Relaxed structures: Pna21 BiInO3(010) on F-43m CdS(110)

1 cell of BiInO3(010) on 2 of CdS(110), with [100] along [001]; the film is strained by −0.4% and −1.8% in the plane and +1.2% along its normal. The learned potential PET-MAD placed the film on the substrate, for up to three pairs of terminations. DFT then relaxed up to 6 Å on each side of the interface, with the rest of the substrate held and the rest of the film rigid, and the same atoms of each slab alone.

The strained slab of Pna21 BiInO3(010) alone (14 Bi, 14 In and 42 O atoms), relaxed in r2SCAN+rVV10:
70
Lattice="0 5.862 0 -8.2902 0 0 0 0 32" pbc="T T F"
O -1.286 4.704 6.583
O -6.379 4.366 6.757
Bi -4.221 3.44 7.003
Bi -8.227 3.283 7.247
O -3.995 5.511 7.418
In -6.098 0.274 7.815
In -1.957 0.358 7.767
O -2.436 2.402 8.228
O -8.113 0.763 8.351
O -5.423 2.24 8.401
O -8.128 3.584 9.413
O -5.699 5.181 9.614
O -2.046 5.342 9.66
In -1.946 3.286 10.217
In -6.093 3.271 10.285
Bi -4.163 0.669 10.437
Bi -8.276 0.031 10.451
O -3.943 3.032 10.965
O -6.208 1.417 11.299
O -1.272 1.619 11.429
O -1.31 4.471 12.048
O -6.183 4.224 12.259
O -3.959 0.074 12.53
In -6.093 0.34 13.175
In -1.953 0.326 13.177
Bi -0.093 2.918 13.187
Bi -4.23 3.595 13.16
O -8.105 0.598 13.825
O -2.039 2.312 14.089
O -5.441 2.049 14.302
O -5.436 4.979 14.886
O -2.038 5.244 15.105
O -8.104 3.53 15.368
Bi -4.23 0.663 16.033
In -6.092 3.272 16.017
In -1.954 3.258 16.016
Bi -0.094 5.851 16.008
O -3.96 3.004 16.662
O -6.185 1.292 16.931
O -1.312 1.539 17.143
O -1.31 4.471 17.732
O -6.183 4.224 17.944
O -3.959 0.074 18.215
Bi -4.23 3.595 18.845
In -6.093 0.34 18.86
In -1.953 0.326 18.862
Bi -0.093 2.918 18.872
O -8.105 0.598 19.509
O -2.039 2.312 19.773
O -5.441 2.049 19.987
O -5.431 4.91 20.572
O -2.069 5.227 20.783
O -8.084 3.557 20.993
Bi -4.215 0.612 21.633
Bi -0.011 5.817 21.648
In -2.002 3.268 21.706
In -6.102 3.22 21.764
O -6.238 1.16 22.411
O -3.986 2.886 22.545
O -1.122 1.682 22.811
O -1.34 4.367 23.422
O -6.415 4.071 23.7
O -4.008 5.748 23.702
In -6.205 0.202 24.334
In -2.015 0.274 24.287
Bi -0.281 2.762 24.699
Bi -4.248 3.218 24.735
O -8.234 0.57 24.917
O -2.327 2.108 25.257
O -5.537 1.778 25.416
